Relaxed structures from a DFT study of interstitial Cl in amorphous In-Ga-Zn oxide (In:Ga:Zn = 3:2:1)

They can include metastable forms and reference structures, such as a clean host or a free molecule. Learned potentials proposed many of the starting structures, and made any amorphous part.

A periodic cell (ClGa24In36O102Zn12, charge -1), relaxed in r2SCAN:
175
Lattice="13.0773 0 0 0 13.0773 0 0 0 13.0773" pbc="T T T"
In 1.617 0.584 0.072
In 3.239 10.781 0.152
In 1.123 3.876 0.32
O 5.373 6.762 0.316
In 10.611 9.273 0.555
O 0.944 10.452 0.629
Ga 11.845 1.272 0.711
In 8.806 5.335 0.745
In 8.784 12.823 0.876
O 12.643 8.198 0.994
O 3.004 4.748 1.084
O 3.168 8.976 1.215
O 1.918 2.178 1.385
O 7.698 11.156 1.384
O 2.789 12.406 1.35
O 0.029 0.154 1.541
O 4.974 1.47 1.459
Zn 7.6 8.456 1.512
In 6.886 2.515 1.6
Ga 1.308 8.731 1.683
O 10.411 6.043 1.849
O 5.447 4.074 1.899
O 10.99 10.857 2.047
O 11.411 2.426 2.087
O 0.258 4.529 2.106
In 12.423 6.383 2.128
O 7.769 6.612 2.206
O 8.533 3.736 2.255
Zn 4.356 12.895 2.348
In 3.654 2.902 2.385
O 9.492 8.72 2.38
O 6.07 9.274 2.419
In 12.964 11.336 2.384
O 1.39 7.011 2.502
O 8.975 0.831 2.559
Ga 4.327 8.645 2.645
Ga 2.665 5.707 2.682
Ga 9.738 2.484 2.833
In 5.945 5.879 2.768
Zn 1.383 0.766 3.009
O 4.159 6.839 3.061
Ga 12.71 3.243 3.196
O 0.829 9.659 3.219
Ga 6.884 10.88 3.161
O 5.942 12.48 3.299
Ga 10.07 10.114 3.491
O 3.269 0.973 3.589
In 9.525 6.904 3.619
O 6.668 2.267 3.78
O 2.817 4.213 3.843
O 8.677 11.204 3.966
O 0.595 2.071 4.149
O 11.782 7.043 4.097
O 3.72 9.597 4.102
O 0.757 12.224 4.234
Zn 9.376 0.045 4.324
Ga 6.357 0.67 4.592
O 9.452 2.392 4.642
O 11.787 3.939 4.577
Zn 12.862 8.64 4.601
Zn 2.044 10.584 4.643
O 6.27 5.153 4.68
In 7.829 3.774 4.771
O 11.264 9.797 4.845
O 11.151 0.263 4.959
O 9.3 5.388 5.065
O 6.416 10.472 5.054
Zn 1.832 3.141 5.244
Ga 3.379 0.414 5.321
O 8.863 8.312 5.265
O 5.791 7.798 5.477
Ga 4.952 9.471 5.474
O 7.825 0.087 5.639
Ga 12.768 12.831 5.643
In 11.727 5.612 5.738
O 5.084 0.826 5.893
In 11.157 2.297 5.862
O 1.064 9.421 5.928
Zn 7.98 11.122 5.924
O 3.097 11.78 5.872
O 2.938 6.443 6.041
In 4.908 5.932 6.063
Ga 7.409 7.983 6.314
O 2.529 1.663 6.368
In 10.401 9.019 6.601
O 0.182 6.601 6.689
Zn 2.436 8.132 6.738
O 12.707 1.229 6.859
O 8.021 3.326 6.91
O 0.962 3.708 6.915
Zn 1.686 5.439 7.126
O 3.986 9.428 7.086
O 12.586 11.672 7.132
O 10.918 3.965 7.184
O 4.839 4.098 7.214
In 9.269 5.28 7.244
O 10.708 6.948 7.23
O 9.462 10.891 7.165
In 8.032 1.144 7.425
O 7.566 6.416 7.37
In 4.17 1.981 7.578
Ga 0.487 10.113 7.578
Ga 3.628 11.324 7.589
O 10.083 1.245 7.688
O 7.259 9.169 7.735
Ga 0.572 2.319 8.039
Zn 6.536 3.533 8.066
O 11.912 9.202 8.118
O 4.991 6.8 8.205
Ga 12.624 7.413 8.213
In 10.996 12.496 8.232
O 6.156 1.552 8.335
O 5.368 11.175 8.34
O 1.271 8.417 8.359
O 3.811 0.015 8.608
O 1.988 10.97 8.576
Ga 6.641 6.421 8.945
In 5.521 9.132 8.926
O 7.803 12.643 8.921
O 2.184 5.687 8.956
In 8.44 10.522 9.03
Ga 5.748 12.841 9.037
In 10.43 2.958 9.062
In 4.127 4.999 9.089
O 3.618 2.964 9.314
O 1.141 1.175 9.426
O 9.479 4.946 9.399
O 12.419 2.877 9.478
O 6.472 4.693 9.599
O 9.368 8.411 9.839
O 10.368 11.16 9.778
O 12.372 6.734 9.917
O 8.586 2.456 10.044
In 2.26 12.613 10.028
In 2.105 9.197 10.092
O 11.232 0.473 10.226
Zn 11.187 9.414 10.229
O 6.474 7.468 10.413
O 4.157 9.018 10.449
In 10.37 6.538 10.49
O 7.095 9.956 10.531
Ga 12.804 1.434 10.687
O 5.982 0.03 10.834
O 0.061 9.509 10.813
In 7.924 0.737 10.903
In 1.677 5.528 10.886
Ga 3.34 2.558 11.041
In 8.04 4.311 10.983
O 3.965 5.504 11.169
Ga 8.031 8.166 11.176
O 2.323 10.921 11.378
Ga 10.583 12.239 11.442
O 1.875 3.519 11.49
O 0.48 12.714 11.549
O 3.128 0.758 11.632
O 2.063 7.618 11.568
O 8.658 6.339 11.759
In 4.355 7.473 11.781
O 8.692 12.083 11.83
O 10.971 8.066 11.94
In 13.016 7.631 12.004
Ga 0.25 10.913 12.031
O 4.845 2.804 12.05
Cl 10.446 3.938 12.263
O 11.426 10.855 12.341
In 6.993 10.806 12.445
O 12.967 2.03 12.51
O 0.297 5.616 12.466
In 5.152 0.707 12.6
O 8.242 9.014 12.833
O 7.213 4.213 12.891
In 4.992 4.703 12.942
O 10.511 0.404 12.971
O 5.153 11.591 13.037
O 7.352 1.127 13.065

A periodic cell (ClGa24In36O102Zn12, charge -1), relaxed in HSE06:
175
Lattice="13.0773 0 0 0 13.0773 0 0 0 13.0773" pbc="T T T"
In 1.622 0.584 0.071
In 3.252 10.787 0.135
O 5.35 6.784 0.245
In 1.113 3.878 0.309
In 10.695 9.252 0.595
O 0.943 10.452 0.635
Ga 11.846 1.257 0.724
In 8.81 5.331 0.753
In 8.744 12.858 0.867
O 12.673 8.175 0.984
O 2.993 4.746 1.071
O 3.171 9.011 1.228
O 2.813 12.41 1.314
O 1.91 2.184 1.363
O 7.694 11.183 1.376
O 0.041 0.147 1.546
O 4.975 1.489 1.458
Zn 7.585 8.426 1.508
In 6.867 2.557 1.577
Ga 1.325 8.73 1.687
O 5.434 4.096 1.904
O 10.406 6.057 1.857
O 11.405 2.415 2.095
O 0.213 4.528 2.069
In 12.423 6.388 2.14
O 11.047 10.802 2.076
O 8.545 3.712 2.208
O 7.754 6.59 2.225
Zn 4.361 12.915 2.344
In 3.632 2.91 2.355
O 9.497 8.711 2.363
O 6.075 9.284 2.413
In 12.994 11.337 2.392
O 1.399 7.003 2.494
O 9.021 0.797 2.569
Ga 4.34 8.649 2.637
Ga 2.684 5.712 2.665
Ga 9.724 2.466 2.826
In 5.96 5.845 2.843
Zn 1.371 0.775 3.017
O 4.187 6.836 3.018
Ga 12.691 3.26 3.189
O 0.84 9.657 3.22
Ga 6.889 10.883 3.152
O 5.946 12.48 3.299
Ga 10.072 10.09 3.491
O 3.258 0.968 3.572
In 9.52 6.9 3.619
O 6.722 2.27 3.761
O 2.817 4.214 3.814
O 8.686 11.183 3.96
O 0.596 2.099 4.125
O 11.782 7.044 4.093
O 3.728 9.573 4.107
O 0.743 12.225 4.247
Zn 9.396 0.015 4.324
Ga 6.38 0.679 4.572
O 9.473 2.423 4.636
O 11.825 3.954 4.608
Zn 12.861 8.655 4.602
O 6.264 5.121 4.734
Zn 2.057 10.576 4.655
In 7.84 3.76 4.809
O 11.247 9.774 4.856
O 11.15 0.278 4.982
O 6.42 10.455 5.04
O 9.29 5.391 5.067
Zn 1.829 3.128 5.246
Ga 3.405 0.412 5.301
O 8.855 8.299 5.265
O 5.788 7.779 5.49
Ga 4.961 9.458 5.473
O 7.837 0.088 5.631
In 11.71 5.633 5.735
Ga 12.76 12.838 5.66
O 5.101 0.847 5.859
In 11.161 2.308 5.862
O 1.062 9.43 5.939
Zn 7.974 11.117 5.915
O 3.119 11.784 5.862
In 4.895 5.923 6.096
O 2.935 6.444 6.06
O 2.557 1.651 6.344
Ga 7.405 7.974 6.318
In 10.383 9.017 6.602
O 0.156 6.59 6.711
O 12.717 1.256 6.84
Zn 2.445 8.141 6.757
O 8.029 3.312 6.926
O 1.014 3.688 6.948
Zn 1.665 5.448 7.147
O 4 9.437 7.085
O 10.9 3.964 7.182
O 4.835 4.07 7.217
O 10.691 6.955 7.21
O 9.446 10.874 7.173
O 12.575 11.695 7.159
In 9.271 5.291 7.251
In 8.041 1.128 7.415
O 7.581 6.425 7.387
In 4.165 1.973 7.57
Ga 0.478 10.123 7.579
Ga 3.623 11.329 7.585
O 10.083 1.231 7.714
O 7.255 9.171 7.732
Ga 0.551 2.32 8.058
Zn 6.532 3.517 8.075
O 11.904 9.21 8.098
O 4.981 6.738 8.192
Ga 12.611 7.433 8.216
O 6.16 1.537 8.294
O 5.369 11.203 8.325
In 10.989 12.489 8.268
O 1.258 8.428 8.366
O 3.801 0.014 8.607
O 1.984 10.979 8.573
Ga 6.624 6.409 8.937
In 5.547 9.186 8.935
O 7.804 12.653 8.925
O 2.181 5.66 8.974
In 8.437 10.531 9.032
Ga 5.742 12.86 9.031
In 10.412 2.972 9.05
In 4.114 4.966 9.074
O 3.661 2.936 9.331
O 1.125 1.167 9.435
O 9.486 4.951 9.402
O 12.386 2.847 9.481
O 6.497 4.689 9.602
O 10.348 11.15 9.789
O 12.32 6.782 9.917
O 9.362 8.412 9.867
In 2.261 12.62 10.032
O 8.61 2.463 10.085
In 2.092 9.204 10.091
O 11.246 0.427 10.247
Zn 11.174 9.411 10.263
O 6.463 7.492 10.374
O 4.14 9.001 10.388
In 10.347 6.546 10.507
O 7.083 9.989 10.511
Ga 12.792 1.417 10.696
O 5.966 0.115 10.812
O 0.058 9.507 10.831
In 7.915 0.743 10.891
In 1.728 5.527 10.907
In 8.045 4.317 10.991
Ga 3.348 2.562 11.056
O 3.975 5.493 11.143
Ga 8.008 8.159 11.175
O 2.337 10.917 11.369
O 1.878 3.516 11.493
O 2.065 7.62 11.546
Ga 10.568 12.226 11.467
O 3.128 0.763 11.634
O 0.5 12.704 11.567
In 4.377 7.465 11.7
O 8.642 6.341 11.756
O 8.673 12.107 11.831
In 13.016 7.613 11.982
O 10.969 8.057 11.98
Ga 0.25 10.911 12.044
O 4.825 2.823 12.094
Cl 10.452 3.99 12.27
O 11.422 10.841 12.346
O 0.316 5.613 12.433
In 6.997 10.795 12.45
O 12.95 2.015 12.511
In 5.151 0.72 12.601
O 8.137 8.998 12.82
O 7.211 4.235 12.89
In 4.989 4.734 12.949
O 10.51 0.378 13
O 5.159 11.598 12.983
O 7.341 1.155 13.067

A periodic cell (Ga24In36O102Zn12), relaxed in r2SCAN:
174
Lattice="13.0773 0 0 0 13.0773 0 0 0 13.0773" pbc="T T T"
In 1.61 0.589 0.061
In 3.214 10.772 0.072
In 1.079 3.887 0.309
O 5.328 6.713 0.444
In 10.579 9.293 0.509
O 0.924 10.423 0.584
Ga 11.82 1.254 0.697
In 8.931 5.161 0.837
In 8.777 12.761 0.84
O 12.561 8.18 0.927
O 2.959 4.757 1.063
O 3.189 8.885 1.084
O 2.756 12.369 1.319
O 4.911 1.429 1.418
O 1.889 2.178 1.386
O 7.625 11.136 1.356
O 0.007 0.15 1.518
Zn 7.667 8.448 1.516
In 6.823 2.467 1.564
Ga 1.247 8.736 1.588
O 5.391 4.017 1.833
O 11.398 2.458 2.037
O 10.458 5.877 2.021
O 10.96 10.862 1.998
O 7.836 6.569 2.101
O 8.533 3.579 2.199
O 0.322 4.555 2.153
In 12.416 6.398 2.174
Zn 4.307 12.872 2.34
In 3.63 2.894 2.377
O 1.387 7.036 2.416
O 9.52 8.664 2.391
O 6.058 9.204 2.37
In 12.942 11.33 2.352
In 5.93 5.917 2.482
O 9.101 0.674 2.558
Ga 2.627 5.7 2.65
Ga 4.303 8.608 2.621
Ga 9.741 2.358 2.831
Zn 1.363 0.778 3.004
O 4.14 6.805 3.117
Ga 6.824 10.835 3.138
Ga 12.682 3.253 3.176
O 0.827 9.653 3.158
O 5.879 12.433 3.302
Ga 10.051 10.104 3.449
O 3.252 0.989 3.592
O 6.66 2.201 3.72
In 9.505 6.875 3.669
O 2.893 4.265 3.89
O 8.623 11.143 3.925
O 3.701 9.552 4.077
O 0.575 2.087 4.153
O 11.824 7.039 4.154
O 0.755 12.225 4.186
O 6.263 5.123 4.404
Zn 9.373 13.027 4.367
Ga 6.338 0.629 4.573
O 9.413 2.341 4.624
O 11.754 3.944 4.554
Zn 12.857 8.671 4.583
Zn 2.059 10.593 4.605
In 7.799 3.743 4.692
O 11.239 9.793 4.799
O 11.162 0.286 4.95
O 9.22 5.331 5.038
O 6.344 10.386 5.014
Zn 1.82 3.177 5.221
Ga 3.39 0.469 5.345
O 8.768 8.228 5.309
Ga 4.909 9.368 5.491
O 7.789 0.032 5.621
In 4.747 5.75 5.6
O 5.701 7.684 5.63
Ga 12.778 12.833 5.597
In 11.114 2.311 5.833
In 11.854 5.576 5.772
O 5.096 0.897 5.898
O 1.084 9.425 5.888
Zn 7.904 11.02 5.873
O 3.079 11.822 5.853
O 2.945 6.435 6.128
O 2.546 1.747 6.37
Ga 7.336 7.919 6.433
In 10.344 9.005 6.546
O 7.976 3.306 6.835
O 0.249 6.598 6.763
Zn 2.394 8.124 6.758
O 12.642 1.22 6.945
O 0.933 3.761 6.883
O 9.398 10.833 7.034
O 10.965 3.971 7.144
O 3.93 9.43 7.091
O 12.656 11.702 7.086
O 4.866 4.313 7.22
In 9.293 5.257 7.172
O 10.746 6.941 7.184
Zn 1.733 5.429 7.262
In 7.967 1.147 7.376
O 7.596 6.377 7.48
Ga 0.517 10.125 7.531
O 10.021 1.309 7.65
In 4.18 2.114 7.59
Ga 3.584 11.321 7.564
O 7.18 9.184 7.789
Ga 0.556 2.397 8.033
Zn 6.558 3.67 8.017
O 11.935 9.234 7.991
Ga 12.534 7.423 8.197
In 11.271 12.801 8.234
O 6.141 1.631 8.366
O 1.252 8.457 8.387
O 5.231 11.177 8.469
O 3.777 0.114 8.57
O 1.974 11.001 8.57
In 8.466 10.619 8.913
O 7.695 12.634 8.868
In 10.449 2.923 9.043
O 2.335 5.861 9.011
Ga 5.665 12.898 9.018
O 5.36 7.098 9.068
In 5.457 9.19 9.075
In 4.302 5.213 9.193
Ga 7.048 6.444 9.23
O 3.626 3.157 9.291
O 9.466 4.816 9.311
O 1.133 1.256 9.423
O 12.463 3.046 9.472
O 10.476 11.456 9.633
O 6.505 4.681 9.662
O 9.571 8.928 9.686
O 12.274 6.732 9.901
Zn 11.328 9.667 9.921
In 2.22 12.653 9.986
O 8.666 2.359 10.136
In 2.106 9.176 10.123
O 11.272 0.72 10.232
In 10.369 6.198 10.633
O 7.088 9.766 10.559
Ga 12.85 1.627 10.713
O 8.111 6.775 10.694
O 4.144 9.036 10.78
O 13.066 9.487 10.801
O 5.947 13.031 10.83
In 7.884 0.66 10.877
In 1.638 5.501 10.86
Ga 3.332 2.578 10.971
In 8.052 4.142 11.036
Ga 8.5 8.527 11.113
O 3.889 5.586 11.306
O 2.222 10.951 11.336
Ga 10.613 12.335 11.369
O 1.845 3.49 11.471
O 3.097 0.776 11.588
O 1.883 7.629 11.637
O 0.429 12.765 11.562
O 8.69 12.017 11.772
In 12.806 7.588 11.929
O 4.858 2.772 11.968
O 10.667 7.831 12.007
Ga 0.215 10.932 11.995
O 9.796 4.795 12.066
In 3.953 7.518 12.219
O 11.387 10.875 12.265
O 0.184 5.557 12.374
In 6.933 10.778 12.427
O 12.909 2.124 12.541
In 5.114 0.687 12.567
O 10.472 0.438 12.916
O 7.169 4.276 12.907
In 4.992 4.655 12.877
O 8.393 9.098 12.864
O 5.115 11.578 13.023
O 7.334 1.083 13.054
